Relaxed structures from a DFT study of interstitial H near the interface of amorphous HfO2 on amorphous InGa3Zn2O8

They can include metastable forms and reference structures, such as a clean host or a free molecule. Learned potentials proposed many of the starting structures, and made any amorphous part.

A periodic cell (Ga30HHf40In10O160Zn20, net moment 1 μB), relaxed in r2SCAN:
261
Lattice="11 0 0 0 11 0 0 0 25.96" pbc="T T T"
O 6.214 8.405 0.011
Ga 0.873 4.827 0.201
O 0.673 1.348 0.392
Ga 1.782 9.403 0.554
O 4.501 5.718 0.741
O 4.265 10.948 0.661
O 10.186 5.864 0.937
O 0.335 8.242 0.885
O 3.375 8.421 0.898
Zn 4.764 1.848 0.962
In 9.793 2.384 1.083
O 7.75 9.912 1.267
O 1.746 5.667 1.581
Zn 7.32 0.789 1.669
O 7.218 5.833 1.681
Zn 7.066 7.965 1.767
In 9.822 9.777 1.811
Zn 5.7 4.615 1.999
Ga 4.497 9.692 2.047
O 1.133 10.432 1.974
Ga 1.448 1.363 2.147
O 6.165 2.652 2.091
Ga 0.441 6.843 2.235
O 3.235 1.938 2.263
O 0.544 3.049 2.384
In 3.396 6.686 2.446
O 8.992 7.766 2.413
O 9.345 0.844 2.453
Ga 8.892 5.699 2.562
O 8.775 3.677 2.703
O 5.249 8.033 2.804
O 5.83 0.016 2.95
O 1.657 7.868 3.159
Zn 3.241 3.367 3.513
H 9.364 3.485 3.469
O 4.397 4.97 3.482
O 10.609 5.769 3.531
O 3.418 10.024 3.535
Zn 7.225 2.684 3.677
Ga 1.516 9.664 3.733
Zn 4.128 0.792 3.791
Ga 0.502 4.187 3.866
O 10.314 9.669 3.972
O 1.215 0.799 4.08
O 8.174 6.069 4.332
In 10.113 0.828 4.48
In 9.041 7.998 4.539
Ga 6.776 10.632 4.473
O 2.106 4.439 4.697
Ga 5.38 7.908 4.684
O 3.473 7.082 4.829
O 7.059 8.866 4.754
O 8.01 1.026 4.894
O 10.344 3.088 4.912
O 3.672 2.066 5.133
O 6.543 3.562 5.176
Ga 3.748 5.314 5.296
Ga 7.183 5.201 5.555
O 1.626 9.424 5.618
O 5.754 6.377 5.684
O 5.833 0.3 5.924
In 1.902 1.232 6.041
Ga 2.766 8.141 6.163
Zn 4.996 2.909 6.265
O 4.602 8.72 6.394
O 10.805 0.384 6.543
O 9.757 7.943 6.472
Ga 7.447 1.168 6.744
Ga 10.457 3.463 6.724
Zn 0.005 9.377 6.704
O 4.096 4.555 6.936
Ga 4.789 10.409 7.138
O 1.061 2.707 7.278
O 7.899 5.247 7.277
O 10.527 5.195 7.276
O 3.085 0.085 7.403
Zn 5.69 7.253 7.41
O 9.082 2.386 7.493
O 6.294 2.338 7.594
Ga 9.129 6.646 7.623
O 2.072 7.446 7.708
O 8.319 10.807 7.741
Ga 9.91 0.718 8.185
O 7.422 7.695 8.204
Zn 0.949 5.903 8.258
O 5.825 10.463 8.625
In 7.695 3.645 8.668
O 0.434 9.841 8.651
Ga 7.475 9.462 8.846
Ga 4.213 4.69 8.865
O 4.579 6.682 8.903
Ga 2.226 10.376 8.901
Zn 1.758 2.696 9.004
Zn 5.476 1.549 9.208
O 3.769 2.877 9.16
O 10.228 6.934 9.207
Ga 2.879 7.423 9.454
O 2.386 5.494 9.603
O 3.5 9.215 9.557
O 6.026 4.633 9.659
O 1.951 0.812 9.968
O 9.915 1.061 10.022
Ga 10.743 8.722 10.002
O 7.199 2.071 10.066
O 8.964 9.375 10.112
In 6.341 6.675 10.206
O 8.881 4.19 10.434
O 6.442 8.861 10.482
O 1.372 7.877 10.602
Ga 9.577 5.9 10.666
Ga 4.886 9.914 10.694
O 4.856 0.735 10.819
O 1.137 3.177 10.754
Ga 8.314 0.955 11.007
Zn 0.485 0.472 11.131
In 3.31 2.023 11.207
O 8.176 6.898 11.177
Ga 1.852 4.836 11.415
Zn 7.206 3.503 11.522
O 3.557 4.06 11.674
O 10.987 5.358 11.692
Ga 7.975 8.833 11.679
O 0.088 9.631 11.849
O 5.088 6.718 11.88
In 10.263 3.17 11.999
O 7.707 10.701 12.205
O 4.52 9.39 12.4
O 8.333 2.131 12.494
Ga 4.747 5.091 12.525
Ga 1.148 8.07 12.492
O 10.972 1.317 12.812
O 2.118 6.351 12.824
O 2.803 0.961 12.926
O 6.252 4.155 12.977
Zn 5.707 8.089 13.198
O 1.298 3.752 13.326
O 10.602 7.439 13.414
O 7.609 8.271 13.375
Zn 10.363 10.43 13.455
Zn 3.453 10.246 13.634
O 9.717 4.21 13.808
Hf 0.25 5.544 13.869
Hf 7.41 0.829 14.071
Hf 1.553 1.97 14.089
O 2.113 8.643 14.062
O 4.297 5.255 14.373
Zn 8.932 7.484 14.529
O 5.719 2.039 14.687
Hf 3.181 6.938 14.703
O 8.913 10.693 14.723
Hf 5.741 4.03 15.032
O 4.921 7.956 14.969
O 0.52 10.8 15.046
O 8.46 2.153 15.328
O 6.118 10.629 15.259
O 1.661 5.686 15.364
O 3.024 2.456 15.492
O 3.296 10.591 15.533
O 7.328 5.078 15.594
O 10.071 5.968 15.614
O 0.394 2.203 15.752
Hf 9.133 4.102 15.801
Hf 9.933 0.858 16.095
Hf 4.597 1.003 16.097
O 7.947 7.891 16.148
Hf 1.561 9.471 16.141
Hf 6.163 8.875 16.413
O 2.699 7.683 16.598
O 10.992 8.12 16.7
O 5.402 3.949 17.018
Hf 1.823 2.994 17.145
O 10.954 4.128 17.052
Hf 0.684 6.218 17.076
O 5.475 7.193 17.546
O 10.11 10.39 17.488
O 5.944 1.215 17.596
O 8.436 4.278 17.72
Hf 9.131 8.497 17.73
Hf 6.844 5.635 17.791
O 9.512 1.841 17.873
O 3.489 1.876 17.882
O 4.936 9.72 17.916
O 7.49 9.706 17.885
O 2.137 10.097 17.892
O 2.182 4.827 18.009
Hf 3.683 8.083 18.424
O 1.037 1.782 18.559
O 8.235 6.851 18.676
Hf 5.272 2.847 18.785
Hf 10.048 3.653 18.893
O 10.747 5.767 18.904
O 1.649 7.513 18.978
Hf 10.062 0.422 19.239
Hf 6.396 10.938 19.192
Hf 2.669 0.498 19.306
O 6.067 4.773 19.409
O 10.13 8.437 19.534
O 3.83 6.456 19.664
O 6.911 2.101 19.782
Hf 1.775 5.619 19.913
O 4.624 0.931 19.98
O 3.249 9.422 20.085
O 8.349 10.809 20.102
O 0.761 10.791 20.182
O 0.725 3.897 20.32
O 8.858 4.533 20.278
O 9.847 2.085 20.447
O 4.175 3.436 20.415
Hf 9.456 6.507 20.442
Hf 0.962 8.77 20.499
O 6.119 9.729 20.886
O 2.363 1.588 21.131
Hf 4.735 5.314 21.158
Hf 7.61 3.247 21.271
O 0.398 6.787 21.267
O 8.038 7.676 21.312
Hf 0.556 2.272 21.508
O 2.653 5.581 21.736
Hf 8.068 9.629 21.775
Hf 4.363 9.034 21.852
O 10.243 9.441 21.916
Hf 4.215 1.998 21.978
O 6.633 4.895 21.97
O 5.274 7.166 22.002
O 2.278 8.425 22.131
O 6.228 2.132 22.496
O 9.126 5.728 22.515
O 4.25 10.95 22.517
O 8.714 2.777 22.911
O 4.239 3.955 22.885
Hf 7.205 6.676 22.936
O 0.498 3.457 23.113
Hf 1.621 6.753 23.066
O 0.404 0.93 23.221
O 7.085 8.731 23.426
O 8.623 10.764 23.441
Hf 10.635 10.14 23.706
Hf 9.687 4.33 23.822
O 3.178 1.701 24.003
O 0.364 8.21 23.979
O 4.234 8.904 24.009
Hf 7.105 2.205 24.393
O 3.084 6.329 24.396
O 0.286 5.781 24.509
O 5.769 5.96 24.465
Hf 3.927 10.845 24.546
Hf 1.289 2.153 24.65
O 6.082 0.315 24.717
O 8.39 6.769 24.744
Hf 4.131 4.456 24.768
O 1.915 10.325 24.946
O 8.017 3.986 24.973
Hf 7.474 9.895 25.092
O 5.421 2.987 25.387
O 2.32 3.805 25.445
Hf 4.583 7.437 25.355
Hf 10.168 7.354 25.363
O 9.56 9.423 25.405
O 10.66 3.497 25.529
Zn 7.229 5.529 25.77
O 8.222 1.362 25.909

A periodic cell (Ga30HHf40In10O160Zn20, charge +1), relaxed in r2SCAN:
261
Lattice="11 0 0 0 11 0 0 0 25.96" pbc="T T T"
Ga 0.898 4.867 0.197
O 0.54 1.413 0.458
Ga 1.806 9.337 0.542
O 4.297 0.028 0.66
O 4.521 5.745 0.743
O 0.633 7.943 0.73
In 9.421 2.401 0.786
O 3.474 8.475 0.888
Zn 4.719 1.926 0.992
O 10.291 5.819 1.003
O 7.644 9.927 1.361
O 1.851 5.464 1.734
O 7.233 5.831 1.686
Zn 7.187 0.795 1.75
Zn 7.091 7.929 1.781
In 9.737 9.859 1.837
O 0.975 10.337 1.907
Ga 1.323 1.307 2.149
O 6.237 2.626 2.096
Zn 5.736 4.6 2.075
Ga 4.499 9.779 2.072
O 3.07 2.085 2.191
Ga 0.518 6.771 2.264
O 9.081 7.787 2.31
O 9.297 0.93 2.414
In 3.48 6.797 2.437
O 8.977 3.663 2.478
Ga 8.942 5.572 2.515
O 0.514 3.125 2.649
H 10.516 3.247 2.564
Zn 2.733 3.899 2.788
O 5.247 8.098 2.844
O 5.737 0.066 3.028
O 1.704 7.866 3.14
O 4.334 4.968 3.4
O 3.299 10.177 3.421
Zn 7.584 2.849 3.587
O 10.618 5.855 3.632
Zn 3.999 0.997 3.701
Ga 1.468 9.665 3.706
O 1.147 0.773 4.034
O 10.28 9.68 3.983
Ga 0.342 4.287 4.239
O 8.172 6.027 4.249
In 10.074 0.851 4.486
In 9.078 7.935 4.465
Ga 6.75 10.643 4.492
O 2.088 4.385 4.659
Ga 5.449 7.888 4.705
O 7.111 8.873 4.693
O 3.51 6.999 4.847
O 8.026 0.986 4.932
O 6.604 3.541 5.047
O 10.28 3.051 5.093
Ga 3.695 5.177 5.218
O 3.661 1.933 5.279
Ga 7.228 5.163 5.528
O 1.629 9.371 5.577
O 5.862 6.387 5.681
O 5.89 0.246 5.997
In 1.894 1.178 6.043
Ga 2.782 8.093 6.133
Zn 5.071 2.847 6.16
O 9.765 7.885 6.423
O 4.615 8.701 6.362
O 10.817 0.34 6.529
Zn 0.005 9.329 6.656
Ga 7.485 1.102 6.786
Ga 10.446 3.374 6.896
O 4.181 4.521 6.868
Ga 4.773 10.382 7.147
O 7.966 5.177 7.244
O 1.074 2.623 7.333
O 10.582 5.154 7.258
Zn 5.693 7.207 7.401
O 3.05 10.988 7.412
O 6.334 2.327 7.566
O 9.094 2.287 7.602
Ga 9.136 6.617 7.606
O 2.067 7.456 7.699
O 8.35 10.727 7.761
Ga 9.962 0.586 8.229
O 7.433 7.643 8.201
Zn 0.95 5.905 8.278
O 0.39 9.848 8.644
O 5.821 10.424 8.633
In 7.695 3.61 8.681
Ga 4.241 4.661 8.8
O 4.578 6.654 8.878
Ga 7.47 9.411 8.852
Ga 2.213 10.328 8.926
Zn 1.804 2.654 9.033
Zn 5.484 1.542 9.187
O 3.798 2.863 9.151
O 10.224 6.904 9.189
Ga 2.885 7.394 9.445
O 6.036 4.624 9.61
O 2.392 5.475 9.589
O 3.498 9.178 9.576
O 1.969 0.773 9.986
Ga 10.733 8.704 10.011
O 9.931 1.002 10.051
O 7.194 2.049 10.084
O 8.961 9.331 10.119
In 6.34 6.646 10.204
O 8.887 4.163 10.428
O 6.446 8.826 10.477
O 1.359 7.861 10.58
Ga 9.578 5.875 10.665
Ga 4.896 9.895 10.688
O 4.861 0.716 10.793
O 1.152 3.151 10.761
Ga 8.322 0.932 11.015
Zn 0.512 0.46 11.165
In 3.336 2.004 11.223
O 8.174 6.865 11.172
Ga 1.861 4.818 11.411
Zn 7.232 3.475 11.551
O 3.562 4.04 11.674
O 10.995 5.336 11.677
Ga 7.974 8.806 11.687
O 0.095 9.614 11.848
O 5.082 6.703 11.868
In 10.283 3.148 12.013
O 7.71 10.677 12.208
O 4.547 9.388 12.401
O 8.356 2.106 12.499
Ga 4.746 5.079 12.524
Ga 1.152 8.056 12.484
O 10.985 1.3 12.834
O 2.12 6.338 12.807
O 2.817 0.946 12.933
O 6.248 4.139 12.975
Zn 5.709 8.067 13.204
O 1.296 3.738 13.33
O 10.602 7.427 13.394
O 7.611 8.239 13.375
Zn 10.369 10.405 13.466
Zn 3.47 10.228 13.639
O 9.712 4.209 13.794
Hf 0.251 5.538 13.86
Hf 7.419 0.809 14.084
Hf 1.572 1.96 14.1
O 2.121 8.633 14.05
O 4.293 5.249 14.365
Zn 8.935 7.469 14.537
O 5.735 2.028 14.692
Hf 3.183 6.934 14.703
O 8.919 10.677 14.737
Hf 5.726 4.019 15.038
O 4.92 7.952 14.973
O 0.514 10.774 15.054
O 8.478 2.142 15.331
O 6.123 10.619 15.275
O 1.657 5.686 15.357
O 3.05 2.471 15.488
O 3.3 10.59 15.533
O 7.31 5.074 15.589
O 10.064 5.972 15.6
O 0.427 2.167 15.771
Hf 9.118 4.107 15.786
Hf 9.94 0.847 16.109
Hf 4.601 1.001 16.1
O 7.947 7.906 16.148
Hf 1.568 9.464 16.146
Hf 6.162 8.865 16.43
O 2.701 7.676 16.599
O 10.991 8.12 16.703
O 5.401 3.928 17.026
O 10.948 4.124 17.029
Hf 1.829 3 17.144
Hf 0.68 6.218 17.07
O 5.47 7.171 17.545
O 10.096 10.389 17.514
O 5.925 1.189 17.619
O 8.433 4.264 17.702
Hf 9.127 8.498 17.736
Hf 6.839 5.616 17.798
O 9.505 1.83 17.892
O 3.477 1.869 17.883
O 7.478 9.694 17.917
O 2.131 10.112 17.89
O 2.175 4.83 18.013
O 4.935 9.692 17.954
Hf 3.681 8.068 18.43
O 1.025 1.823 18.579
O 8.233 6.839 18.663
Hf 5.257 2.834 18.795
Hf 10.052 3.642 18.876
O 10.748 5.758 18.893
O 1.647 7.505 18.977
Hf 6.375 10.921 19.222
Hf 10.033 0.417 19.267
Hf 2.631 0.511 19.308
O 6.061 4.757 19.421
O 10.126 8.428 19.542
O 3.834 6.459 19.686
O 6.892 2.08 19.788
Hf 1.771 5.617 19.917
O 4.587 0.928 19.999
O 3.222 9.401 20.096
O 8.329 10.795 20.133
O 8.831 4.519 20.23
O 0.748 10.783 20.165
O 0.695 3.916 20.347
O 4.143 3.443 20.411
Hf 9.459 6.491 20.42
O 9.811 2.088 20.488
Hf 0.962 8.767 20.5
O 6.114 9.737 20.966
O 2.308 1.609 21.142
Hf 4.733 5.313 21.168
Hf 7.62 3.244 21.252
O 0.404 6.792 21.262
O 8.03 7.66 21.295
Hf 0.515 2.316 21.547
O 2.646 5.587 21.749
Hf 8.084 9.6 21.803
Hf 4.335 9.027 21.86
O 10.245 9.481 21.916
Hf 4.164 1.992 21.962
O 6.63 4.872 21.978
O 5.29 7.161 22.043
O 2.252 8.44 22.173
O 9.153 5.688 22.431
O 6.188 2.106 22.461
O 4.144 10.946 22.506
O 4.224 3.952 22.883
Hf 7.251 6.634 22.923
O 8.623 2.853 22.98
Hf 1.609 6.753 23.067
O 0.439 3.484 23.161
O 0.375 0.945 23.266
O 7.28 8.63 23.532
O 8.64 10.743 23.488
Hf 10.62 10.142 23.727
Hf 9.628 4.402 23.908
O 0.251 8.183 23.944
O 3.131 1.716 24.026
O 4.266 8.915 24.018
Hf 7.01 2.129 24.34
O 3.11 6.342 24.394
O 0.323 5.792 24.541
O 5.818 5.904 24.476
Hf 3.887 10.857 24.539
O 6.014 0.255 24.595
Hf 1.241 2.174 24.69
O 8.538 6.334 24.719
Hf 4.12 4.469 24.752
O 1.878 10.325 24.972
Hf 7.468 9.943 25.16
O 8.105 3.712 25.265
Hf 4.652 7.432 25.333
O 5.402 2.976 25.369
Hf 10.169 7.349 25.41
O 10.69 3.524 25.55
O 2.329 3.811 25.488
O 9.576 9.387 25.54
O 8.07 1.078 25.815
Zn 7.196 5.347 25.802
O 6.308 8.347 25.956

A periodic cell (Ga30HHf40In10O160Zn20, charge +1), relaxed in r2SCAN:
261
Lattice="11 0 0 0 11 0 0 0 25.96" pbc="T T T"
Ga 0.973 4.952 0.083
O 0.582 1.416 0.485
Ga 1.812 9.302 0.517
O 4.509 5.731 0.746
O 0.668 7.89 0.68
O 4.308 10.989 0.65
In 9.431 2.446 0.888
O 3.473 8.448 0.892
Zn 4.741 1.894 0.972
O 10.259 5.835 0.972
O 7.627 9.928 1.36
O 1.815 5.424 1.708
O 7.191 5.85 1.688
Zn 7.187 0.799 1.758
Zn 7.072 7.933 1.785
In 9.719 9.86 1.841
H 0.395 3.536 1.856
O 0.974 10.282 1.893
Ga 1.413 1.197 2.134
O 6.212 2.612 2.11
Zn 5.712 4.586 2.078
Ga 4.489 9.755 2.077
O 3.133 2.013 2.184
Ga 0.491 6.746 2.232
O 9.069 7.797 2.308
O 9.281 0.913 2.429
In 3.455 6.756 2.439
O 8.899 3.694 2.503
Ga 8.902 5.574 2.508
O 0.657 3.064 2.651
Zn 2.735 3.806 2.846
O 5.225 8.074 2.852
O 5.732 0.039 3.032
O 1.679 7.825 3.129
O 4.288 4.93 3.412
O 3.276 10.163 3.412
Zn 7.553 2.864 3.604
O 10.582 5.835 3.595
Zn 4.035 0.968 3.724
Ga 1.45 9.619 3.707
O 1.14 0.76 4.017
O 10.287 9.666 3.981
Ga 0.247 4.236 4.16
O 8.149 6.035 4.252
In 10.065 0.845 4.474
In 9.068 7.929 4.466
Ga 6.746 10.63 4.5
O 1.995 4.375 4.665
Ga 5.439 7.87 4.708
O 7.102 8.861 4.695
O 8.016 0.972 4.938
O 3.487 6.974 4.855
O 10.259 3.011 5.083
O 6.584 3.54 5.071
Ga 3.6 5.148 5.226
O 3.642 1.952 5.263
Ga 7.211 5.167 5.535
O 1.619 9.35 5.576
O 5.856 6.391 5.701
O 5.869 0.245 5.992
In 1.883 1.172 6.029
Ga 2.773 8.076 6.139
Zn 5.05 2.854 6.17
O 9.757 7.876 6.424
O 4.599 8.695 6.358
O 10.808 0.329 6.521
Zn 10.996 9.321 6.658
Ga 7.471 1.101 6.785
Ga 10.444 3.367 6.881
O 4.135 4.517 6.871
Ga 4.761 10.373 7.147
O 7.957 5.174 7.247
O 1.062 2.606 7.332
O 10.568 5.14 7.269
Zn 5.682 7.211 7.41
O 3.039 10.986 7.403
O 6.32 2.322 7.57
O 9.086 2.285 7.594
Ga 9.128 6.611 7.609
O 2.054 7.447 7.705
O 8.338 10.727 7.764
Ga 9.953 0.588 8.22
O 7.426 7.639 8.21
Zn 0.941 5.894 8.279
O 0.384 9.843 8.642
O 5.809 10.414 8.632
In 7.69 3.606 8.678
Ga 4.226 4.66 8.804
O 4.568 6.652 8.885
Ga 7.464 9.408 8.855
Ga 2.204 10.327 8.919
Zn 1.796 2.648 9.029
Zn 5.477 1.538 9.19
O 3.789 2.859 9.154
O 10.218 6.901 9.191
Ga 2.874 7.391 9.448
O 6.027 4.621 9.606
O 2.385 5.47 9.593
O 3.488 9.176 9.571
O 1.964 0.769 9.984
O 9.926 1 10.045
Ga 10.728 8.7 10.01
O 7.19 2.045 10.084
O 8.957 9.329 10.122
In 6.337 6.642 10.204
O 8.881 4.162 10.429
O 6.442 8.825 10.482
O 1.352 7.858 10.584
Ga 9.573 5.872 10.666
Ga 4.888 9.891 10.684
O 4.856 0.712 10.795
O 1.147 3.146 10.761
Ga 8.32 0.929 11.015
Zn 0.505 0.458 11.161
In 3.329 2.001 11.221
O 8.17 6.862 11.178
Ga 1.856 4.812 11.413
Zn 7.227 3.472 11.547
O 3.558 4.036 11.676
O 10.991 5.333 11.679
Ga 7.971 8.803 11.69
O 5.08 6.7 11.869
O 0.091 9.613 11.851
In 10.278 3.148 12.013
O 7.713 10.676 12.212
O 4.536 9.38 12.396
O 8.353 2.106 12.499
Ga 4.742 5.076 12.524
Ga 1.148 8.056 12.487
O 10.981 1.299 12.832
O 2.118 6.338 12.81
O 2.813 0.944 12.934
O 6.248 4.14 12.973
Zn 5.704 8.066 13.2
O 1.294 3.735 13.33
O 10.599 7.424 13.396
O 7.606 8.24 13.38
Zn 10.367 10.407 13.468
Zn 3.469 10.228 13.636
O 9.713 4.208 13.798
Hf 0.252 5.536 13.862
Hf 7.421 0.81 14.085
Hf 1.566 1.956 14.101
O 2.117 8.633 14.053
O 4.297 5.25 14.368
Zn 8.932 7.465 14.537
O 5.736 2.03 14.693
Hf 3.183 6.934 14.702
O 8.921 10.678 14.742
Hf 5.735 4.022 15.035
O 4.92 7.954 14.972
O 0.518 10.784 15.055
O 8.477 2.143 15.336
O 6.125 10.622 15.273
O 1.661 5.684 15.36
O 3.045 2.465 15.488
O 3.304 10.589 15.532
O 7.32 5.076 15.588
O 10.069 5.971 15.603
O 0.418 2.178 15.771
Hf 9.127 4.104 15.791
Hf 9.94 0.85 16.114
Hf 4.602 1.003 16.1
Hf 1.572 9.469 16.146
O 7.949 7.899 16.154
Hf 6.165 8.867 16.426
O 2.701 7.678 16.598
O 10.993 8.124 16.704
O 5.407 3.933 17.022
O 10.954 4.129 17.036
Hf 1.832 3.005 17.142
Hf 0.684 6.222 17.07
O 5.475 7.177 17.544
O 10.102 10.393 17.52
O 5.932 1.195 17.618
O 8.441 4.269 17.706
Hf 9.132 8.501 17.737
Hf 6.848 5.625 17.793
O 9.509 1.833 17.9
O 3.483 1.875 17.883
O 4.941 9.698 17.947
O 7.483 9.7 17.912
O 2.135 10.119 17.89
O 2.181 4.833 18.017
Hf 3.687 8.073 18.426
O 1.032 1.835 18.582
O 8.239 6.843 18.67
Hf 5.266 2.842 18.791
Hf 10.059 3.644 18.882
O 10.756 5.761 18.899
O 1.651 7.51 18.975
Hf 6.381 10.925 19.217
Hf 10.036 0.42 19.274
Hf 2.637 0.52 19.308
O 6.061 4.77 19.413
O 10.13 8.433 19.543
O 3.838 6.466 19.683
O 6.899 2.09 19.792
Hf 1.777 5.622 19.916
O 4.596 0.931 20
O 3.233 9.406 20.091
O 8.329 10.801 20.133
O 8.835 4.519 20.232
O 0.756 10.79 20.163
O 4.151 3.445 20.406
O 0.7 3.924 20.363
Hf 9.465 6.488 20.424
O 9.822 2.09 20.5
Hf 0.965 8.776 20.49
O 6.121 9.734 20.959
O 2.317 1.614 21.149
Hf 4.744 5.315 21.157
Hf 7.632 3.239 21.264
O 0.409 6.802 21.263
O 8.046 7.662 21.306
Hf 0.525 2.322 21.561
O 2.656 5.6 21.748
Hf 8.086 9.606 21.807
Hf 4.346 9.029 21.853
O 10.241 9.505 21.911
Hf 4.182 1.99 21.959
O 6.637 4.872 21.973
O 5.298 7.161 22.039
O 2.256 8.462 22.167
O 9.154 5.67 22.441
O 6.206 2.106 22.47
O 4.165 10.944 22.505
O 4.236 3.949 22.87
Hf 7.256 6.633 22.924
O 8.638 2.848 22.993
Hf 1.621 6.777 23.053
O 0.434 3.474 23.191
O 0.39 0.945 23.275
O 7.286 8.634 23.533
O 8.637 10.754 23.497
Hf 10.618 10.152 23.726
Hf 9.633 4.399 23.929
O 0.24 8.196 23.932
O 3.14 1.708 24.032
O 4.267 8.905 24.015
Hf 7.048 2.124 24.353
O 3.096 6.338 24.406
O 0.309 5.809 24.492
O 5.816 5.902 24.476
Hf 3.895 10.849 24.537
O 6.027 0.261 24.607
Hf 1.254 2.168 24.708
Hf 4.154 4.461 24.738
O 8.525 6.342 24.714
O 1.887 10.32 24.97
Hf 7.466 9.946 25.168
O 8.121 3.724 25.277
Hf 4.647 7.427 25.339
O 5.424 2.972 25.364
O 2.355 3.815 25.45
Hf 10.148 7.365 25.4
O 10.728 3.547 25.615
O 9.58 9.394 25.552
O 8.101 1.1 25.842
Zn 7.197 5.351 25.81
O 6.305 8.344 25.95
